Relaxed structures: I4/mmm TiH2(101) on Pna21 MgGeN2(010)

10 cells of TiH2(101) on 3 of MgGeN2(010), with [1-3-1] along [100]; the film is strained by +3.0% and −1.6% in the plane and −0.8% along its normal. The learned potential PET-MAD placed the film on the substrate, for up to three pairs of terminations. DFT then relaxed up to 6 Å on each side of the interface, with the rest of the substrate held and the rest of the film rigid, and the same atoms of each slab alone.

The interface (36 Ge, 80 H, 36 Mg, 72 N and 40 Ti atoms), relaxed in r2SCAN+rVV10:
264
Lattice="0 5.4905 0 -15.4853 0 0 0 0 43.2" pbc="T T F"
N -12.403 2.248 7.17
N -7.241 2.248 7.17
N -2.08 2.248 7.17
Mg -10.402 2.253 7.33
Mg -5.24 2.253 7.33
Mg -0.079 2.253 7.33
N -14.778 0.36 7.446
N -9.616 0.36 7.446
N -4.454 0.36 7.446
Ge -13.025 0.684 7.607
Ge -7.863 0.684 7.607
Ge -2.702 0.684 7.607
Mg -12.915 3.246 8.899
Mg -7.753 3.246 8.899
Mg -2.591 3.246 8.899
N -12.2 5.142 8.85
N -7.038 5.142 8.85
N -1.877 5.142 8.85
Ge -10.344 5.087 8.956
Ge -5.182 5.087 8.956
Ge -0.021 5.087 8.956
N -15.01 3.3 9.064
N -9.848 3.3 9.064
N -4.686 3.3 9.064
N -14.998 0.559 10.482
N -9.836 0.559 10.482
N -4.675 0.559 10.482
Ge -10.37 2.349 10.593
Ge -5.209 2.349 10.593
Ge -0.047 2.349 10.593
Mg -12.899 0.473 10.652
Mg -7.737 0.473 10.652
Mg -2.575 0.473 10.652
N -12.226 2.425 10.713
N -7.064 2.425 10.713
N -1.902 2.425 10.713
N -14.804 3.075 12.13
N -9.642 3.075 12.13
N -4.48 3.075 12.13
Mg -10.324 5.024 12.236
Mg -5.162 5.024 12.236
Mg 0 5.024 12.236
Ge -12.945 3.15 12.253
Ge -7.783 3.15 12.253
Ge -2.621 3.15 12.253
N -12.416 4.941 12.369
N -7.254 4.941 12.369
N -2.093 4.941 12.369
N -12.416 2.195 13.775
N -7.254 2.195 13.775
N -2.093 2.195 13.775
Ge -12.945 0.405 13.89
Ge -7.783 0.405 13.89
Ge -2.621 0.405 13.89
Mg -10.324 2.278 13.908
Mg -5.162 2.278 13.908
Mg 0 2.278 13.908
N -14.804 0.33 14.013
N -9.642 0.33 14.013
N -4.48 0.33 14.013
N -12.223 5.161 15.427
N -7.061 5.161 15.427
N -1.899 5.161 15.427
Mg -12.905 3.212 15.532
Mg -7.743 3.212 15.532
Mg -2.581 3.212 15.532
Ge -10.364 5.086 15.55
Ge -5.202 5.086 15.55
Ge -0.04 5.086 15.55
N -14.997 3.295 15.665
N -9.835 3.295 15.665
N -4.673 3.295 15.665
N -14.997 0.55 17.071
N -9.835 0.55 17.071
N -4.673 0.55 17.071
Mg -12.905 0.467 17.204
Mg -7.743 0.467 17.204
Mg -2.581 0.467 17.204
Ge -10.364 2.34 17.187
Ge -5.202 2.34 17.187
Ge -0.04 2.34 17.187
N -12.223 2.415 17.309
N -7.061 2.415 17.309
N -1.899 2.415 17.309
N -14.804 3.075 18.724
N -9.642 3.075 18.724
N -4.48 3.075 18.724
Ge -12.945 3.15 18.846
Ge -7.783 3.15 18.846
Ge -2.621 3.15 18.846
Mg -10.324 5.024 18.829
Mg -5.162 5.024 18.829
Mg 0 5.024 18.829
N -12.416 4.941 18.962
N -7.254 4.941 18.962
N -2.093 4.941 18.962
N -12.416 2.195 20.368
N -7.254 2.195 20.368
N -2.093 2.195 20.368
Ge -12.945 0.405 20.483
Ge -7.783 0.405 20.483
Ge -2.621 0.405 20.483
Mg -10.324 2.278 20.501
Mg -5.162 2.278 20.501
Mg 0 2.278 20.501
N -14.801 0.32 20.571
N -9.64 0.319 20.632
N -4.48 0.341 20.602
N -12.22 5.15 22.006
N -1.912 5.14 22.008
N -7.053 5.196 22.032
Mg -12.916 3.219 22.132
Mg -7.719 3.241 22.115
Mg -2.596 3.194 22.134
Ge -5.187 5.117 22.149
Ge -0.063 5.054 22.075
N -4.678 3.324 22.248
Ge -10.372 5.057 22.156
N -15.002 3.28 22.291
N -9.818 3.271 22.291
N -14.987 0.537 23.52
Mg -12.928 0.524 23.729
N -9.912 0.496 23.724
N -4.603 0.597 23.65
Mg -7.815 0.536 23.773
Ge -10.343 2.315 23.826
Ge -0.087 2.259 23.772
Ge -5.163 2.383 23.788
Mg -2.501 0.42 23.865
N -12.191 2.438 23.897
N -7.03 2.429 23.88
N -1.925 2.391 23.909
Mg -15.127 4.877 25.176
N -9.581 3.069 25.349
N -4.52 3.183 25.326
Mg -5.197 5.127 25.341
N -14.79 2.767 25.372
Ge -7.714 3.283 25.361
N -7.266 5.08 25.449
Ge -12.909 3.052 25.504
Ge -2.583 3.11 25.521
N -12.921 4.981 25.496
Mg -10.538 4.966 25.456
N -1.746 4.906 25.557
H -7.326 1.565 26.966
H -10.439 1.299 27.075
H -4.144 1.316 27.138
H -1.187 1.526 27.081
H -15.037 4.44 27.141
H -13.357 1.478 27.173
H -5.626 4.398 27.24
H -9.065 4.502 27.191
H -11.508 4.324 27.291
Ti -7.312 5.226 27.343
Ti -14.995 2.4 27.423
Ti -13.277 5.161 27.412
Ti -1.319 5.152 27.366
Ti -5.715 2.457 27.519
H -2.942 4.212 27.466
Ti -8.876 2.505 27.573
Ti -11.898 2.425 27.875
Ti -2.652 2.361 27.977
Ti -4.283 5.243 28.196
H -15.009 0.66 28.257
H -13.469 3.399 28.306
H -7.301 3.398 28.287
H -1.07 3.377 28.271
Ti -10.31 5.334 28.264
H -5.87 0.734 28.399
H -8.717 0.765 28.407
H -11.954 0.648 28.502
H -2.641 0.573 28.494
H -4.262 3.33 28.473
H -10.338 3.405 28.494
H -15.021 2.522 29.543
H -8.81 2.513 29.62
H -5.779 2.5 29.591
H -13.5 5.243 29.623
H -1.077 5.221 29.623
H -7.295 5.29 29.655
H -11.948 2.496 29.759
H -2.639 2.479 29.836
H -10.376 5.241 30.025
H -4.206 5.216 29.966
Ti -15.038 0.698 30.199
Ti -7.289 3.473 30.227
Ti -5.79 0.702 30.329
Ti -13.52 3.448 30.277
Ti -1.051 3.437 30.28
Ti -2.584 0.629 30.401
Ti -12.002 0.665 30.404
Ti -8.778 0.719 30.365
Ti -10.356 3.387 30.402
Ti -4.245 3.361 30.405
H -13.529 1.642 30.938
H -1.046 1.626 30.946
H -7.273 1.689 30.933
H -15.024 4.389 30.91
H -10.382 1.594 30.986
H -4.181 1.569 30.982
H -11.948 4.331 30.967
H -2.624 4.305 30.965
H -8.8 4.37 30.963
H -5.768 4.365 30.959
H -14.998 0.731 32.254
H -11.9 0.731 32.254
H -8.803 0.731 32.254
H -5.706 0.731 32.254
H -2.609 0.731 32.254
H -13.449 3.477 32.254
H -10.352 3.477 32.254
H -7.255 3.477 32.254
H -4.158 3.477 32.254
H -1.061 3.477 32.254
Ti -13.442 1.665 32.852
Ti -10.345 1.665 32.852
Ti -7.248 1.665 32.852
Ti -4.151 1.665 32.852
Ti -1.054 1.665 32.852
Ti -14.991 4.41 32.852
Ti -11.894 4.41 32.852
Ti -8.797 4.41 32.852
Ti -5.7 4.41 32.852
Ti -2.603 4.41 32.852
H -14.981 2.602 33.491
H -11.884 2.602 33.491
H -8.787 2.602 33.491
H -5.69 2.602 33.491
H -2.593 2.602 33.491
H -13.433 5.347 33.491
H -10.336 5.347 33.491
H -7.239 5.347 33.491
H -4.141 5.347 33.491
H -1.044 5.347 33.491
H -13.39 1.699 34.755
H -10.293 1.699 34.755
H -7.196 1.699 34.755
H -4.099 1.699 34.755
H -1.002 1.699 34.755
H -14.939 4.444 34.755
H -11.841 4.444 34.755
H -8.744 4.444 34.755
H -5.647 4.444 34.755
H -2.55 4.444 34.755
Ti -14.934 2.634 35.333
Ti -11.837 2.634 35.333
Ti -8.74 2.634 35.333
Ti -5.643 2.634 35.333
Ti -2.546 2.634 35.333
Ti -13.386 5.379 35.333
Ti -10.289 5.379 35.333
Ti -7.191 5.379 35.333
Ti -4.094 5.379 35.333
Ti -0.997 5.379 35.333
H -14.934 0.808 36.105
H -11.837 0.808 36.105
H -8.74 0.808 36.105
H -5.643 0.808 36.105
H -2.546 0.808 36.105
H -13.386 3.553 36.105
H -10.289 3.553 36.105
H -7.192 3.553 36.105
H -4.095 3.553 36.105
H -0.998 3.553 36.105

The strained slab of I4/mmm TiH2(101) alone (80 H and 40 Ti atoms), relaxed in r2SCAN+rVV10:
120
Lattice="0 5.4905 0 -15.4853 0 0 0 0 22.4" pbc="T T F"
H -13.658 1.313 6.616
H -10.561 1.313 6.616
H -7.464 1.313 6.616
H -4.367 1.313 6.616
H -1.27 1.313 6.617
H -15.207 4.058 6.617
H -12.11 4.059 6.616
H -9.013 4.059 6.616
H -5.916 4.059 6.616
H -2.818 4.059 6.617
Ti -15.21 2.231 7.446
Ti -12.113 2.231 7.446
Ti -9.016 2.232 7.446
Ti -5.919 2.231 7.446
Ti -2.822 2.231 7.446
Ti -13.661 4.976 7.446
Ti -10.564 4.977 7.446
Ti -7.467 4.977 7.446
Ti -4.37 4.976 7.446
Ti -1.273 4.976 7.446
H -15.196 0.433 8.013
H -12.099 0.433 8.013
H -9.002 0.433 8.013
H -5.905 0.433 8.013
H -2.808 0.433 8.013
H -13.647 3.178 8.013
H -10.55 3.179 8.013
H -7.453 3.179 8.013
H -4.356 3.179 8.013
H -1.259 3.178 8.013
H -15.128 2.358 9.305
H -12.031 2.358 9.305
H -8.934 2.358 9.305
H -5.837 2.358 9.305
H -2.74 2.358 9.305
H -13.58 5.104 9.305
H -10.483 5.104 9.305
H -7.386 5.104 9.305
H -4.289 5.104 9.305
H -1.192 5.104 9.305
Ti -15.115 0.561 9.959
Ti -12.017 0.561 9.959
Ti -8.921 0.561 9.958
Ti -5.824 0.561 9.959
Ti -2.727 0.561 9.959
Ti -13.566 3.306 9.959
Ti -10.469 3.306 9.958
Ti -7.372 3.306 9.959
Ti -4.275 3.306 9.959
Ti -1.178 3.306 9.959
H -13.552 1.506 10.557
H -10.455 1.506 10.557
H -7.358 1.506 10.557
H -4.261 1.506 10.557
H -1.164 1.506 10.557
H -15.1 4.251 10.557
H -12.003 4.251 10.557
H -8.906 4.251 10.557
H -5.809 4.251 10.557
H -2.712 4.251 10.557
H -15.021 0.695 11.846
H -11.924 0.695 11.846
H -8.827 0.695 11.846
H -5.73 0.695 11.846
H -2.633 0.695 11.846
H -13.472 3.44 11.846
H -10.375 3.44 11.846
H -7.278 3.44 11.846
H -4.181 3.44 11.846
H -1.084 3.44 11.846
Ti -13.466 1.628 12.444
Ti -10.369 1.628 12.444
Ti -7.272 1.628 12.444
Ti -4.175 1.628 12.444
Ti -1.077 1.628 12.444
Ti -15.014 4.374 12.444
Ti -11.917 4.374 12.444
Ti -8.82 4.374 12.444
Ti -5.723 4.374 12.444
Ti -2.626 4.374 12.444
H -15.005 2.566 13.084
H -11.908 2.566 13.084
H -8.811 2.566 13.084
H -5.713 2.566 13.084
H -2.616 2.566 13.084
H -13.456 5.311 13.084
H -10.359 5.311 13.084
H -7.262 5.311 13.084
H -4.165 5.311 13.084
H -1.068 5.311 13.084
H -13.413 1.663 14.348
H -10.316 1.663 14.348
H -7.219 1.663 14.348
H -4.122 1.663 14.348
H -1.025 1.663 14.348
H -14.962 4.408 14.348
H -11.865 4.408 14.348
H -8.768 4.408 14.348
H -5.671 4.408 14.348
H -2.574 4.408 14.348
Ti -14.958 2.597 14.926
Ti -11.86 2.597 14.926
Ti -8.763 2.597 14.926
Ti -5.666 2.597 14.926
Ti -2.569 2.597 14.926
Ti -13.409 5.343 14.926
Ti -10.312 5.343 14.926
Ti -7.215 5.343 14.926
Ti -4.118 5.343 14.926
Ti -1.021 5.343 14.926
H -14.958 0.772 15.698
H -11.861 0.772 15.698
H -8.764 0.772 15.698
H -5.667 0.772 15.698
H -2.569 0.772 15.698
H -13.409 3.517 15.698
H -10.312 3.517 15.698
H -7.215 3.517 15.698
H -4.118 3.517 15.698
H -1.021 3.517 15.698

The interface (36 Ge, 80 H, 36 Mg, 72 N and 40 Ti atoms), relaxed in r2SCAN+rVV10:
264
Lattice="0 5.4905 0 -15.4853 0 0 0 0 43.2" pbc="T T F"
N -14.822 3.072 7.189
N -9.66 3.072 7.189
N -4.499 3.072 7.189
Mg -10.384 4.936 7.339
Mg -5.223 4.936 7.339
Mg -0.061 4.936 7.339
N -12.392 4.948 7.473
N -7.23 4.948 7.473
N -2.068 4.948 7.473
Ge -13.157 3.316 7.606
Ge -7.996 3.316 7.606
Ge -2.834 3.316 7.606
N -12.4 2.194 8.843
N -7.238 2.194 8.843
N -2.076 2.194 8.843
Mg -10.339 2.266 8.937
Mg -5.177 2.266 8.937
Mg -0.015 2.266 8.937
Ge -12.953 0.418 8.957
Ge -7.791 0.418 8.957
Ge -2.629 0.418 8.957
N -14.804 0.328 9.077
N -9.643 0.328 9.077
N -4.481 0.328 9.077
N -12.224 5.176 10.497
N -7.062 5.176 10.497
N -1.9 5.176 10.497
Mg -12.904 3.223 10.638
Mg -7.742 3.223 10.638
Mg -2.58 3.223 10.638
Ge -10.366 5.089 10.623
Ge -5.204 5.089 10.623
Ge -0.042 5.089 10.623
N -15.007 3.295 10.733
N -9.845 3.295 10.733
N -4.683 3.295 10.733
N -14.997 0.55 12.142
N -9.835 0.55 12.142
N -4.673 0.55 12.142
Mg -12.905 0.467 12.275
Mg -7.743 0.467 12.275
Mg -2.581 0.467 12.275
Ge -10.364 2.34 12.258
Ge -5.202 2.34 12.258
Ge -0.04 2.34 12.258
N -12.223 2.415 12.38
N -7.061 2.415 12.38
N -1.899 2.415 12.38
N -14.804 3.075 13.794
N -9.642 3.075 13.794
N -4.48 3.075 13.794
Ge -12.945 3.15 13.917
Ge -7.783 3.15 13.917
Ge -2.621 3.15 13.917
Mg -10.324 5.024 13.9
Mg -5.162 5.024 13.9
Mg 0 5.024 13.9
N -12.416 4.941 14.033
N -7.254 4.941 14.033
N -2.093 4.941 14.033
N -12.416 2.195 15.438
N -7.254 2.195 15.438
N -2.093 2.195 15.438
Ge -12.945 0.405 15.554
Ge -7.783 0.405 15.554
Ge -2.621 0.405 15.554
Mg -10.324 2.278 15.572
Mg -5.162 2.278 15.572
Mg 0 2.278 15.572
N -14.804 0.33 15.677
N -9.642 0.33 15.677
N -4.48 0.33 15.677
N -12.223 5.161 17.091
N -7.061 5.161 17.091
N -1.899 5.161 17.091
Mg -12.905 3.212 17.196
Mg -7.743 3.212 17.196
Mg -2.581 3.212 17.196
Ge -10.364 5.086 17.214
Ge -5.202 5.086 17.214
Ge -0.04 5.086 17.214
N -14.997 3.295 17.329
N -9.835 3.295 17.329
N -4.673 3.295 17.329
N -14.997 0.55 18.735
N -9.835 0.55 18.735
N -4.673 0.55 18.735
Mg -12.905 0.467 18.868
Mg -7.743 0.467 18.868
Mg -2.581 0.467 18.868
Ge -10.364 2.34 18.851
Ge -5.202 2.34 18.851
Ge -0.04 2.34 18.851
N -12.223 2.415 18.973
N -7.061 2.415 18.973
N -1.899 2.415 18.973
N -14.804 3.075 20.387
N -9.642 3.075 20.387
N -4.48 3.075 20.387
Ge -12.945 3.15 20.51
Ge -7.783 3.15 20.51
Ge -2.621 3.15 20.51
Mg -10.324 5.024 20.493
Mg -5.162 5.024 20.493
Mg 0 5.024 20.493
N -12.411 4.943 20.624
N -7.255 4.935 20.639
N -2.1 4.939 20.592
N -12.397 2.215 22.034
N -7.263 2.181 22.046
N -2.112 2.193 22.017
Ge -12.942 0.428 22.129
Ge -2.639 0.407 22.095
Mg -5.182 2.244 22.143
Ge -7.776 0.385 22.168
Mg -10.292 2.271 22.17
Mg -0.015 2.285 22.178
N -9.635 0.315 22.295
N -4.49 0.301 22.282
N -14.792 0.354 22.25
N -1.898 5.125 23.565
Mg -2.654 3.246 23.726
N -12.241 5.202 23.688
N -7.018 5.166 23.722
Mg -12.919 3.271 23.791
Ge -10.386 5.046 23.811
Ge -0.053 5.085 23.77
Mg -7.595 3.166 23.908
N -4.768 3.238 23.916
N -14.99 3.32 23.896
N -9.717 3.3 23.886
Ge -5.152 5.068 23.865
N -9.901 0.491 25.327
N -4.455 0.51 25.321
N -15.207 0.574 25.314
Mg -2.358 0.555 25.284
Mg -7.862 0.41 25.398
Mg -13.024 0.636 25.38
Ge -10.213 2.33 25.404
Ge -5.076 2.245 25.487
Ge -0.002 2.459 25.52
N -12.093 2.57 25.528
N -1.962 2.61 25.497
N -7.011 2.247 25.975
H -7.094 4.504 26.888
H -10.197 4.006 27.005
H -4.028 4.048 27.023
H -11.928 0.873 27.129
H -2.384 1.042 27.19
Ti -2.391 3.034 27.241
H -0.73 4.041 27.198
H -13.41 4.102 27.153
H -8.632 1.199 27.335
Ti -11.827 2.969 27.358
H -14.644 1.168 27.522
Ti -8.546 3.115 27.497
Ti -10.173 0.247 27.554
H -5.488 1.315 27.57
Ti -3.995 0.291 27.67
Ti -5.601 3.175 27.721
Ti -0.809 0.268 27.851
Ti -7.062 0.544 27.954
Ti -14.812 2.988 27.987
Ti -13.212 0.204 28.241
H -10.184 2.161 28.274
H -3.947 2.215 28.317
H -0.95 2.137 28.362
H -11.622 4.739 28.43
H -2.423 4.84 28.365
H -8.604 4.883 28.364
H -5.552 4.946 28.408
H -13.186 2.109 28.476
H -7.107 2.348 28.481
H -14.815 4.806 28.566
H -8.616 3.072 29.54
H -10.111 0.274 29.589
H -3.964 0.323 29.627
H -2.426 3.034 29.638
H -0.874 0.287 29.728
H -11.648 3.016 29.688
H -5.494 3.095 29.654
H -7.047 0.352 29.78
H -14.799 3.009 29.854
H -13.205 0.277 30.004
Ti -10.108 2.088 30.227
Ti -3.959 2.136 30.28
Ti -0.918 2.107 30.348
Ti -7.071 2.192 30.338
Ti -11.601 4.813 30.337
Ti -2.442 4.843 30.263
Ti -8.59 4.869 30.276
Ti -5.486 4.91 30.335
Ti -13.172 2.135 30.409
Ti -14.822 4.837 30.446
H -8.576 1.185 30.937
H -5.498 1.222 30.945
H -2.441 1.163 30.929
H -10.07 3.879 30.918
H -3.957 3.93 30.929
H -7.032 3.974 30.939
H -14.788 1.194 30.976
H -11.61 1.161 30.953
H -13.199 3.938 30.978
H -0.902 3.912 30.954
H -13.183 2.067 32.245
H -10.086 2.067 32.245
H -6.988 2.067 32.245
H -3.892 2.067 32.245
H -0.794 2.067 32.245
H -14.731 4.813 32.245
H -11.634 4.813 32.245
H -8.537 4.813 32.245
H -5.44 4.813 32.245
H -2.343 4.813 32.245
Ti -14.724 1.134 32.843
Ti -11.627 1.134 32.843
Ti -8.53 1.134 32.843
Ti -5.433 1.134 32.843
Ti -2.336 1.134 32.843
Ti -13.176 3.879 32.843
Ti -10.079 3.879 32.843
Ti -6.982 3.879 32.843
Ti -3.885 3.879 32.843
Ti -0.788 3.879 32.843
H -13.166 0.197 33.482
H -10.069 0.197 33.482
H -6.972 0.197 33.482
H -3.875 0.197 33.482
H -0.778 0.197 33.482
H -14.715 2.942 33.482
H -11.618 2.942 33.482
H -8.521 2.942 33.482
H -5.424 2.942 33.482
H -2.326 2.942 33.482
H -14.672 1.1 34.746
H -11.575 1.1 34.746
H -8.478 1.1 34.746
H -5.381 1.1 34.746
H -2.284 1.1 34.746
H -13.124 3.845 34.746
H -10.027 3.845 34.746
H -6.929 3.845 34.746
H -3.833 3.845 34.746
H -0.735 3.845 34.746
Ti -13.119 0.165 35.324
Ti -10.022 0.165 35.324
Ti -6.925 0.165 35.324
Ti -3.828 0.165 35.324
Ti -0.731 0.165 35.324
Ti -14.668 2.91 35.324
Ti -11.571 2.91 35.324
Ti -8.474 2.91 35.324
Ti -5.376 2.91 35.324
Ti -2.279 2.91 35.324
H -13.119 1.991 36.096
H -10.022 1.991 36.096
H -6.925 1.991 36.096
H -3.828 1.991 36.096
H -0.731 1.991 36.096
H -14.668 4.736 36.096
H -11.571 4.736 36.096
H -8.474 4.736 36.096
H -5.377 4.736 36.096
H -2.28 4.736 36.096
